Relaxed structures: P-3m1 Sb2Te(0001) on Pnma CaMnO3(010)

5 cells of Sb2Te(0001) on 3 of CaMnO3(010), with [1-100] along [101]; the film is strained by +3.5% and −0.5% in the plane and −2.0% along its normal. The learned potential PET-MAD placed the film on the substrate, for up to three pairs of terminations. DFT then relaxed up to 6 Å on each side of the interface, with the rest of the substrate held and the rest of the film rigid, and the same atoms of each slab alone.

The interface (36 Ca, 36 Mn, 108 O, 30 Sb and 15 Te atoms), relaxed in r2SCAN+rVV10:
225
Lattice="5.2433 5.2808 0 -10.4866 5.2808 0 0 0 51.84" pbc="T T F"
O 0.865 1.437 6.515
O -3.484 4.077 6.516
O 1.759 4.077 6.516
O -4.379 6.717 6.515
O 0.865 6.717 6.515
O -3.484 9.357 6.516
Mn -2.957 2.449 7.018
Mn 2.286 2.449 7.018
Mn -4.905 5.09 7.018
Mn 0.339 5.09 7.018
Mn -2.957 7.729 7.018
Mn -4.905 10.371 7.018
O -1.672 1.337 7.147
O -6.191 3.978 7.149
O -0.947 3.978 7.149
O -6.915 6.618 7.147
O -1.672 6.618 7.147
O -6.191 9.259 7.149
Ca -0.235 2.422 8.705
Ca -7.629 5.061 8.705
Ca -2.385 5.061 8.705
Ca 2.858 5.061 8.705
Ca -5.478 7.703 8.705
Ca -0.235 7.703 8.705
O -3.141 2.802 8.823
O 2.102 2.802 8.823
O -9.966 5.444 8.824
O -4.723 5.444 8.824
O 0.521 5.444 8.824
O -3.141 8.082 8.823
O -6.37 3.815 10.35
O -1.127 3.815 10.35
O -6.37 9.096 10.35
O -1.494 1.175 10.351
O -6.737 6.455 10.351
O -1.494 6.455 10.351
Mn -2.669 2.656 10.674
Mn 2.575 2.656 10.674
Mn -10.44 5.296 10.674
Mn -5.197 5.296 10.674
Mn 0.047 5.296 10.674
Mn -2.669 7.937 10.674
O 1.127 1.508 10.995
O -3.748 4.148 10.994
O 1.495 4.148 10.994
O -4.116 6.789 10.995
O 1.127 6.789 10.995
O -3.748 9.429 10.994
O -2.27 2.588 12.528
Ca -5.205 2.849 12.528
Ca 0.039 2.849 12.528
O -5.595 5.229 12.528
O -0.352 5.229 12.528
O 4.891 5.229 12.528
Ca -7.904 5.49 12.528
Ca -2.66 5.49 12.528
Ca 2.583 5.49 12.528
O -7.513 7.869 12.528
O -2.27 7.869 12.528
Ca -5.205 8.13 12.528
O 1.098 1.53 14.118
O -3.72 4.17 14.118
O 1.523 4.17 14.118
O -4.145 6.811 14.118
O 1.099 6.811 14.118
O -3.72 9.451 14.118
Mn 0 0 14.38
Mn -2.622 2.64 14.38
Mn 2.622 2.64 14.38
Mn -5.243 5.281 14.38
Mn 0 5.281 14.38
Mn -2.622 7.921 14.38
O -1.523 1.11 14.642
O -6.342 3.751 14.642
O -1.098 3.751 14.642
O -6.766 6.391 14.642
O -1.523 6.391 14.642
O -6.342 9.031 14.642
Ca -0.039 2.431 16.233
O -2.974 2.692 16.233
O 2.27 2.692 16.233
Ca -7.826 5.072 16.233
Ca -2.583 5.072 16.233
Ca 2.66 5.072 16.233
O -10.135 5.333 16.233
O -4.891 5.333 16.233
O 0.352 5.333 16.233
Ca -5.282 7.712 16.233
Ca -0.039 7.712 16.233
O -2.974 7.973 16.233
O -1.523 1.11 17.823
O -6.342 3.751 17.823
O -1.098 3.751 17.823
O -6.766 6.391 17.823
O -1.523 6.391 17.823
O -6.342 9.031 17.823
Mn 0 0 18.085
Mn -2.622 2.64 18.085
Mn 2.622 2.64 18.085
Mn -5.243 5.281 18.085
Mn 0 5.281 18.085
Mn -2.622 7.921 18.085
O 1.098 1.53 18.347
O -3.72 4.17 18.347
O 1.523 4.17 18.347
O -4.145 6.811 18.347
O 1.099 6.811 18.347
O -3.72 9.451 18.347
O -2.27 2.588 19.937
Ca -5.205 2.849 19.937
Ca 0.039 2.849 19.937
O -5.595 5.229 19.937
O -0.352 5.229 19.937
O 4.891 5.229 19.937
Ca -7.904 5.49 19.937
Ca -2.66 5.49 19.937
Ca 2.583 5.49 19.937
O -7.513 7.869 19.937
O -2.27 7.869 19.937
Ca -5.205 8.13 19.937
O 1.098 1.53 21.528
O -3.72 4.17 21.528
O 1.523 4.17 21.528
O -4.145 6.811 21.528
O 1.099 6.811 21.528
O -3.72 9.451 21.528
Mn 0 0 21.79
Mn -2.622 2.64 21.79
Mn 2.622 2.64 21.79
Mn -5.243 5.281 21.79
Mn 0 5.281 21.79
Mn -2.622 7.921 21.79
O -1.523 1.11 22.051
O -6.342 3.751 22.051
O -1.098 3.751 22.051
O -6.766 6.391 22.051
O -1.523 6.391 22.051
O -6.342 9.031 22.051
Ca -0.027 2.44 23.628
O -2.95 2.7 23.624
O 2.294 2.692 23.623
Ca -7.835 5.08 23.628
Ca -2.595 5.081 23.628
Ca 2.646 5.078 23.625
O -10.154 5.336 23.623
O -4.916 5.336 23.625
O 0.325 5.334 23.623
Ca -5.27 7.72 23.626
Ca -0.027 7.719 23.626
O -2.95 7.977 23.624
O -1.528 1.102 25.277
O -6.333 3.741 25.289
O -1.089 3.739 25.294
O -6.775 6.38 25.293
O -1.532 6.381 25.291
O -6.337 9.026 25.284
Mn 0.005 0.004 25.535
Mn -2.622 2.641 25.537
Mn 2.617 2.642 25.537
Mn -5.239 5.282 25.539
Mn 0.002 5.281 25.538
Mn -2.625 7.925 25.537
O 1.089 1.541 25.727
O -3.709 4.18 25.73
O 1.528 4.177 25.718
O -4.153 6.821 25.721
O 1.093 6.817 25.715
O -3.709 9.465 25.726
Ca -5.285 2.815 27.194
Ca -0.044 2.821 27.214
Ca -7.811 5.462 27.21
Ca -2.576 5.471 27.208
Ca 2.675 5.455 27.187
Ca -5.296 8.108 27.194
O -2.386 2.58 27.37
O -5.473 5.229 27.373
O -0.232 5.232 27.371
O 5.008 5.231 27.368
O -7.635 7.877 27.369
O -2.391 7.873 27.37
Te -1.962 4.183 30.427
Te -9.282 6.287 30.406
Te -6.126 3.093 30.472
Te 2.224 5.202 30.494
Te -5.091 7.316 30.474
Sb -1.235 1.666 32.12
Sb -4.349 4.807 32.108
Sb -0.226 5.919 32.093
Sb -7.533 7.988 32.076
Sb -3.366 9.088 32.12
Te -3.617 2.453 34.013
Te 0.558 3.506 34.035
Te -6.782 5.629 34.035
Te -2.594 6.704 34.028
Te -5.731 9.864 34.001
Sb -6.035 3.219 35.96
Sb -1.84 4.275 35.96
Sb 2.354 5.331 35.96
Sb -9.181 6.387 35.96
Sb -4.986 7.444 35.96
Te -1.137 1.816 37.619
Te -4.282 4.984 37.619
Te -0.088 6.041 37.619
Te -7.428 8.153 37.619
Te -3.234 9.209 37.619
Sb -3.601 2.491 40.105
Sb 0.593 3.547 40.105
Sb -6.747 5.66 40.105
Sb -2.553 6.716 40.105
Sb -5.699 9.884 40.105
Sb -6.035 3.214 41.582
Sb -1.84 4.27 41.582
Sb 2.355 5.326 41.582
Sb -9.181 6.383 41.582
Sb -4.986 7.439 41.582
Sb -1.121 1.843 43.866
Sb -4.267 5.011 43.866
Sb -0.073 6.067 43.866
Sb -7.413 8.18 43.866
Sb -3.219 9.236 43.866
Sb -3.55 2.57 45.352
Sb 0.644 3.626 45.352
Sb -6.696 5.739 45.352
Sb -2.502 6.795 45.352
Sb -5.648 9.963 45.352

The strained slab of P-3m1 Sb2Te(0001) alone (30 Sb and 15 Te atoms), relaxed in r2SCAN+rVV10:
45
Lattice="5.2433 5.2808 0 -10.4866 5.2808 0 0 0 28" pbc="T T F"
Te -6.14 3.092 6.535
Te -1.946 4.148 6.535
Te 2.249 5.204 6.535
Te -9.286 6.26 6.536
Te -5.091 7.316 6.535
Sb -1.227 1.709 8.178
Sb -4.373 4.877 8.177
Sb -0.178 5.933 8.177
Sb -7.519 8.046 8.178
Sb -3.324 9.101 8.177
Te -3.647 2.45 10.113
Te 0.548 3.506 10.113
Te -6.793 5.618 10.113
Te -2.598 6.675 10.113
Te -5.744 9.843 10.113
Sb -6.055 3.21 12.04
Sb -1.86 4.266 12.04
Sb 2.334 5.322 12.04
Sb -9.201 6.378 12.04
Sb -5.006 7.434 12.04
Te -1.156 1.807 13.699
Te -4.302 4.975 13.699
Te -0.108 6.031 13.699
Te -7.448 8.144 13.699
Te -3.254 9.2 13.699
Sb -3.621 2.482 16.185
Sb 0.574 3.538 16.185
Sb -6.767 5.65 16.185
Sb -2.572 6.707 16.185
Sb -5.718 9.875 16.185
Sb -6.055 3.205 17.662
Sb -1.86 4.261 17.662
Sb 2.335 5.317 17.662
Sb -9.201 6.373 17.662
Sb -5.006 7.429 17.662
Sb -1.141 1.833 19.946
Sb -4.287 5.002 19.946
Sb -0.093 6.058 19.946
Sb -7.433 8.17 19.946
Sb -3.239 9.226 19.946
Sb -3.57 2.561 21.432
Sb 0.625 3.617 21.432
Sb -6.716 5.729 21.432
Sb -2.522 6.785 21.432
Sb -5.668 9.954 21.432

The interface (36 Ca, 36 Mn, 108 O, 30 Sb and 15 Te atoms), relaxed in r2SCAN+rVV10:
225
Lattice="5.2433 5.2808 0 -10.4866 5.2808 0 0 0 51.84" pbc="T T F"
O 0.865 1.437 6.502
O -3.484 4.077 6.502
O 1.759 4.077 6.502
O -4.379 6.717 6.502
O 0.865 6.717 6.502
O -3.484 9.357 6.502
Mn -2.957 2.449 7.004
Mn 2.286 2.449 7.004
Mn -4.905 5.09 7.005
Mn 0.339 5.09 7.005
Mn -2.957 7.729 7.004
Mn -4.905 10.371 7.005
O -1.672 1.337 7.133
O -6.191 3.978 7.135
O -0.947 3.978 7.135
O -6.915 6.618 7.133
O -1.672 6.618 7.133
O -6.191 9.259 7.135
Ca -0.235 2.422 8.691
Ca -7.629 5.061 8.691
Ca -2.385 5.061 8.691
Ca 2.858 5.061 8.691
Ca -5.478 7.703 8.691
Ca -0.235 7.703 8.691
O -3.141 2.802 8.81
O 2.102 2.802 8.81
O -9.966 5.444 8.811
O -4.723 5.444 8.811
O 0.521 5.444 8.811
O -3.141 8.082 8.81
O -1.494 1.175 10.337
O -6.37 3.815 10.336
O -1.127 3.815 10.336
O -6.737 6.455 10.337
O -1.494 6.455 10.337
O -6.37 9.096 10.336
Mn -2.669 2.656 10.66
Mn 2.575 2.656 10.66
Mn -10.44 5.296 10.66
Mn -5.197 5.296 10.66
Mn 0.047 5.296 10.66
Mn -2.669 7.937 10.66
O 1.127 1.508 10.981
O -3.748 4.148 10.981
O 1.495 4.148 10.981
O -4.116 6.789 10.981
O 1.127 6.789 10.981
O -3.748 9.429 10.981
O -2.27 2.588 12.514
Ca -5.205 2.849 12.514
Ca 0.039 2.849 12.514
O -5.595 5.229 12.514
O -0.352 5.229 12.514
O 4.891 5.229 12.514
Ca -7.904 5.49 12.514
Ca -2.66 5.49 12.514
Ca 2.583 5.49 12.514
O -7.513 7.869 12.514
O -2.27 7.869 12.514
Ca -5.205 8.13 12.514
O 1.098 1.53 14.105
O -3.72 4.17 14.105
O 1.523 4.17 14.105
O -4.145 6.811 14.105
O 1.099 6.811 14.105
O -3.72 9.451 14.105
Mn 0 0 14.367
Mn -2.622 2.64 14.367
Mn 2.622 2.64 14.367
Mn -5.243 5.281 14.367
Mn 0 5.281 14.367
Mn -2.622 7.921 14.367
O -1.523 1.11 14.628
O -6.342 3.751 14.628
O -1.098 3.751 14.628
O -6.766 6.391 14.628
O -1.523 6.391 14.628
O -6.342 9.031 14.628
Ca -0.039 2.431 16.219
O -2.974 2.692 16.219
O 2.27 2.692 16.219
Ca -7.826 5.072 16.219
Ca -2.583 5.072 16.219
Ca 2.66 5.072 16.219
O -10.135 5.333 16.219
O -4.891 5.333 16.219
O 0.352 5.333 16.219
Ca -5.282 7.712 16.219
Ca -0.039 7.712 16.219
O -2.974 7.973 16.219
O -1.523 1.11 17.809
O -6.342 3.751 17.809
O -1.098 3.751 17.809
O -6.766 6.391 17.809
O -1.523 6.391 17.809
O -6.342 9.031 17.809
Mn 0 0 18.071
Mn -2.622 2.64 18.071
Mn 2.622 2.64 18.071
Mn -5.243 5.281 18.071
Mn 0 5.281 18.071
Mn -2.622 7.921 18.071
O 1.098 1.53 18.333
O -3.72 4.17 18.333
O 1.523 4.17 18.333
O -4.145 6.811 18.333
O 1.099 6.811 18.333
O -3.72 9.451 18.333
O -2.27 2.588 19.924
Ca -5.205 2.849 19.924
Ca 0.039 2.849 19.924
O -5.595 5.229 19.924
O -0.352 5.229 19.924
O 4.891 5.229 19.924
Ca -7.904 5.49 19.924
Ca -2.66 5.49 19.924
Ca 2.583 5.49 19.924
O -7.513 7.869 19.924
O -2.27 7.869 19.924
Ca -5.205 8.13 19.924
O 1.098 1.53 21.514
O -3.72 4.17 21.514
O 1.523 4.17 21.514
O -4.145 6.811 21.514
O 1.099 6.811 21.514
O -3.72 9.451 21.514
Mn 0 0 21.776
Mn -2.622 2.64 21.776
Mn 2.622 2.64 21.776
Mn -5.243 5.281 21.776
Mn 0 5.281 21.776
Mn -2.622 7.921 21.776
O -1.523 1.11 22.038
O -6.342 3.751 22.038
O -1.098 3.751 22.038
O -6.766 6.391 22.038
O -1.523 6.391 22.038
O -6.342 9.031 22.038
Ca -0.027 2.439 23.611
O -2.95 2.693 23.611
O 2.294 2.697 23.611
Ca -7.838 5.081 23.613
Ca -2.596 5.079 23.61
Ca 2.651 5.081 23.613
O -10.16 5.336 23.612
O -4.917 5.335 23.611
O 0.331 5.336 23.611
Ca -5.27 7.72 23.612
Ca -0.028 7.721 23.613
O -2.95 7.98 23.611
O -1.531 1.102 25.28
O -6.336 3.742 25.281
O -1.097 3.747 25.27
O -6.772 6.384 25.275
O -1.527 6.385 25.265
O -6.335 9.024 25.276
Mn -2.628 2.642 25.523
Mn 2.618 2.644 25.523
Mn -10.483 5.282 25.525
Mn -5.241 5.282 25.524
Mn 0.005 5.284 25.522
Mn -2.622 7.922 25.524
O 1.094 1.536 25.706
O -3.718 4.176 25.707
O 1.533 4.182 25.711
O -4.149 6.816 25.704
O 1.09 6.82 25.714
O -3.713 9.458 25.715
Ca -5.29 2.822 27.195
Ca -0.054 2.819 27.174
Ca -7.819 5.467 27.185
Ca -2.567 5.453 27.172
Ca 2.67 5.463 27.194
Ca -5.291 8.095 27.18
O -2.393 2.597 27.36
O -5.475 5.235 27.36
O -0.232 5.23 27.356
O 5.012 5.233 27.361
O -7.636 7.874 27.359
O -2.386 7.864 27.359
Sb 1.222 6.567 30.448
Sb 0.206 2.358 30.519
Sb -7.169 4.464 30.48
Sb -2.953 5.539 30.524
Sb -6.105 8.682 30.493
Sb -4.726 3.737 31.957
Sb -0.521 4.802 31.991
Sb 3.659 5.858 31.96
Sb -7.857 6.903 31.996
Sb -3.679 7.979 32.001
Sb -2.302 2.985 34.252
Sb 1.892 4.04 34.254
Sb -9.643 5.098 34.254
Sb -5.447 6.152 34.254
Sb -1.255 7.209 34.254
Sb 0.122 2.254 35.744
Sb -7.219 4.366 35.744
Sb -3.024 5.422 35.744
Sb 1.171 6.479 35.744
Sb -6.17 8.591 35.744
Te -4.753 3.695 38.227
Te -0.558 4.751 38.227
Te 3.636 5.807 38.227
Te -7.899 6.863 38.227
Te -3.704 7.919 38.227
Sb -2.312 2.981 39.884
Sb 1.883 4.037 39.884
Sb -9.652 5.093 39.884
Sb -5.458 6.149 39.884
Sb -1.263 7.205 39.884
Te 0.101 2.231 41.769
Te -7.24 4.343 41.769
Te -3.045 5.4 41.769
Te 1.149 6.456 41.769
Te -6.191 8.568 41.769
Sb -4.808 3.605 43.705
Sb -0.613 4.661 43.705
Sb 3.581 5.717 43.705
Sb -7.954 6.773 43.705
Sb -3.759 7.83 43.705
Te -2.382 2.876 45.349
Te 1.813 3.932 45.349
Te -9.722 4.988 45.349
Te -5.528 6.044 45.349
Te -1.333 7.101 45.349

The strained slab of P-3m1 Sb2Te(0001) alone (30 Sb and 15 Te atoms), relaxed in r2SCAN+rVV10:
45
Lattice="5.2433 5.2808 0 -10.4866 5.2808 0 0 0 28" pbc="T T F"
Sb 0.189 2.363 6.546
Sb -7.151 4.475 6.546
Sb -2.957 5.531 6.546
Sb 1.239 6.588 6.546
Sb -6.103 8.699 6.546
Sb -4.723 3.747 8.045
Sb -0.527 4.805 8.045
Sb 3.668 5.86 8.045
Sb -7.868 6.916 8.045
Sb -3.673 7.972 8.045
Sb -2.296 2.996 10.329
Sb 1.898 4.053 10.33
Sb -9.637 5.108 10.33
Sb -5.443 6.165 10.329
Sb -1.248 7.221 10.33
Sb 0.128 2.266 11.82
Sb -7.213 4.378 11.82
Sb -3.018 5.435 11.82
Sb 1.177 6.491 11.82
Sb -6.164 8.603 11.82
Te -4.747 3.707 14.303
Te -0.552 4.763 14.303
Te 3.642 5.819 14.303
Te -7.893 6.875 14.303
Te -3.699 7.931 14.303
Sb -2.306 2.993 15.96
Sb 1.889 4.049 15.96
Sb -9.646 5.105 15.96
Sb -5.452 6.161 15.96
Sb -1.257 7.218 15.96
Te 0.107 2.243 17.845
Te -7.234 4.356 17.845
Te -3.039 5.412 17.845
Te 1.155 6.468 17.845
Te -6.185 8.58 17.845
Sb -4.802 3.617 19.782
Sb -0.607 4.673 19.782
Sb 3.587 5.729 19.782
Sb -7.948 6.785 19.782
Sb -3.753 7.842 19.782
Te -2.376 2.888 21.425
Te 1.819 3.944 21.425
Te -9.716 5 21.425
Te -5.522 6.057 21.425
Te -1.327 7.113 21.425

The interface (36 Ca, 36 Mn, 108 O, 30 Sb and 15 Te atoms), relaxed in r2SCAN+rVV10:
225
Lattice="5.2433 5.2808 0 -10.4866 5.2808 0 0 0 51.2" pbc="T T F"
O -2.855 2.697 6.595
O 2.388 2.697 6.595
O -10.252 5.338 6.595
O -5.009 5.338 6.595
O 0.234 5.338 6.595
O -2.855 7.978 6.595
Ca 0.059 2.459 6.755
Ca -7.918 5.099 6.754
Ca -2.675 5.099 6.754
Ca 2.569 5.099 6.754
Ca -5.185 7.74 6.755
Ca 0.059 7.74 6.755
O -1.52 1.114 8.255
O -6.345 3.755 8.254
O -1.102 3.755 8.254
O -6.763 6.395 8.255
O -1.52 6.395 8.255
O -6.345 9.036 8.254
Mn -2.615 2.638 8.442
Mn -5.25 5.278 8.441
Mn -0.007 5.278 8.441
Mn 5.237 5.278 8.441
Mn -7.858 7.918 8.442
Mn -2.615 7.918 8.442
O 1.101 1.531 8.705
O -3.722 4.171 8.704
O 1.521 4.171 8.704
O -4.142 6.812 8.705
O 1.101 6.812 8.705
O -3.722 9.452 8.704
O -2.286 2.578 10.332
Ca -5.215 2.832 10.34
Ca 0.028 2.832 10.34
O -5.579 5.217 10.332
O -0.336 5.217 10.332
O 4.908 5.217 10.332
Ca -7.893 5.472 10.339
Ca -2.65 5.472 10.339
Ca 2.594 5.472 10.339
O -7.529 7.859 10.332
O -2.286 7.859 10.332
Ca -5.215 8.113 10.34
O 1.098 1.53 11.931
O -3.72 4.17 11.931
O 1.523 4.17 11.931
O -4.145 6.811 11.931
O 1.099 6.811 11.931
O -3.72 9.451 11.931
Mn 0 0 12.193
Mn -2.622 2.64 12.193
Mn 2.622 2.64 12.193
Mn -5.243 5.281 12.193
Mn 0 5.281 12.193
Mn -2.622 7.921 12.193
O -1.523 1.11 12.454
O -6.342 3.751 12.454
O -1.098 3.751 12.454
O -6.766 6.391 12.454
O -1.523 6.391 12.454
O -6.342 9.031 12.454
Ca -0.039 2.431 14.045
O -2.974 2.692 14.045
O 2.27 2.692 14.045
Ca -7.826 5.072 14.045
Ca -2.583 5.072 14.045
Ca 2.66 5.072 14.045
O -10.135 5.333 14.045
O -4.891 5.333 14.045
O 0.352 5.333 14.045
Ca -5.282 7.712 14.045
Ca -0.039 7.712 14.045
O -2.974 7.973 14.045
O -1.523 1.11 15.636
O -6.342 3.751 15.636
O -1.098 3.751 15.636
O -6.766 6.391 15.636
O -1.523 6.391 15.636
O -6.342 9.031 15.636
Mn 0 0 15.898
Mn -2.622 2.64 15.898
Mn 2.622 2.64 15.898
Mn -5.243 5.281 15.898
Mn 0 5.281 15.898
Mn -2.622 7.921 15.898
O 1.098 1.53 16.159
O -3.72 4.17 16.159
O 1.523 4.17 16.159
O -4.145 6.811 16.159
O 1.099 6.811 16.159
O -3.72 9.451 16.159
O -2.27 2.588 17.75
Ca -5.205 2.849 17.75
Ca 0.039 2.849 17.75
O -5.595 5.229 17.75
O -0.352 5.229 17.75
O 4.891 5.229 17.75
Ca -7.904 5.49 17.75
Ca -2.66 5.49 17.75
Ca 2.583 5.49 17.75
O -7.513 7.869 17.75
O -2.27 7.869 17.75
Ca -5.205 8.13 17.75
O 1.098 1.53 19.341
O -3.72 4.17 19.341
O 1.523 4.17 19.341
O -4.145 6.811 19.341
O 1.099 6.811 19.341
O -3.72 9.451 19.341
Mn 0 0 19.602
Mn -2.622 2.64 19.602
Mn 2.622 2.64 19.602
Mn -5.243 5.281 19.602
Mn 0 5.281 19.602
Mn -2.622 7.921 19.602
O -1.523 1.11 19.864
O -6.342 3.751 19.864
O -1.098 3.751 19.864
O -6.766 6.391 19.864
O -1.523 6.391 19.864
O -6.342 9.031 19.864
Ca -0.039 2.431 21.455
O -2.974 2.692 21.455
O 2.27 2.692 21.455
Ca -7.826 5.072 21.455
Ca -2.583 5.072 21.455
Ca 2.66 5.072 21.455
O -10.135 5.333 21.455
O -4.891 5.333 21.455
O 0.352 5.333 21.455
Ca -5.282 7.712 21.455
Ca -0.039 7.712 21.455
O -2.974 7.973 21.455
O -1.522 1.126 23
O -1.107 3.748 23.049
O -6.343 3.752 23.029
O -6.756 6.392 23.026
O -1.512 6.392 23.027
O -6.352 9.032 23.022
Mn -2.617 2.618 23.272
Mn -5.241 5.274 23.285
Mn 0.001 5.269 23.29
Mn 5.229 5.281 23.315
Mn -7.858 7.919 23.285
Mn -2.624 7.924 23.285
O 1.113 1.521 23.576
O -3.723 4.14 23.597
O 1.518 4.158 23.569
O -4.133 6.794 23.576
O 1.119 6.791 23.58
O -3.726 9.436 23.583
O -5.651 5.231 25.124
O -0.347 5.227 25.141
O 4.833 5.265 25.103
O -2.221 7.836 25.125
O -7.495 7.894 25.141
O -2.171 2.465 25.173
Ca -5.19 2.804 25.203
Ca 0.123 2.811 25.235
Ca 2.541 5.409 25.215
Ca -7.941 5.503 25.183
Ca -2.66 5.511 25.168
Ca -5.184 8.122 25.2
O -3.742 4.094 26.63
O -3.741 9.375 26.658
O 1.188 1.479 26.828
O 1.476 4.112 26.823
O -4.096 6.734 26.755
O 1.203 6.764 26.835
Mn -2.612 2.76 26.865
Mn -5.314 5.347 26.901
Mn -2.546 7.966 26.926
Mn -0.052 5.311 26.969
Mn -7.813 7.96 26.97
Mn -5.19 10.526 27.019
O -6.319 3.736 27.239
O -1.149 3.765 27.298
O -6.741 6.359 27.303
O -1.542 6.394 27.282
O -6.303 9.031 27.334
O -1.459 1.163 27.617
Sb -4.515 4.762 29.528
Sb -3.266 8.703 29.522
Sb -1.254 1.49 29.55
Sb -0.176 5.744 29.6
Sb -7.54 7.816 29.602
Sb -9.218 5.881 30.919
Sb -2.096 4.122 30.969
Sb 2.218 4.944 31.05
Sb -5.131 7.123 31.074
Sb -0.88 8.183 31.053
Sb -3.753 2.05 33.31
Sb 0.441 3.095 33.282
Sb -6.934 5.218 33.292
Sb -2.703 6.249 33.279
Sb -5.86 9.447 33.309
Sb -1.343 1.325 34.789
Sb -4.489 4.493 34.789
Sb -0.295 5.55 34.789
Sb -7.635 7.662 34.789
Sb -3.441 8.718 34.789
Te -2.024 3.822 37.272
Te 2.171 4.878 37.272
Te -9.364 5.934 37.272
Te -5.17 6.99 37.272
Te -0.975 8.046 37.272
Sb -3.777 2.052 38.929
Sb 0.418 3.108 38.929
Sb -6.923 5.22 38.929
Sb -2.728 6.277 38.929
Sb -5.874 9.445 38.929
Te -1.365 1.302 40.814
Te -4.511 4.471 40.814
Te -0.316 5.527 40.814
Te -7.657 7.639 40.814
Te -3.462 8.695 40.814
Sb -2.079 3.732 42.75
Sb 2.116 4.788 42.75
Sb -9.419 5.844 42.75
Sb -5.225 6.901 42.75
Sb -1.03 7.957 42.75
Te -3.847 1.947 44.394
Te 0.348 3.003 44.394
Te -6.993 5.115 44.394
Te -2.798 6.172 44.394
Te -5.944 9.34 44.394
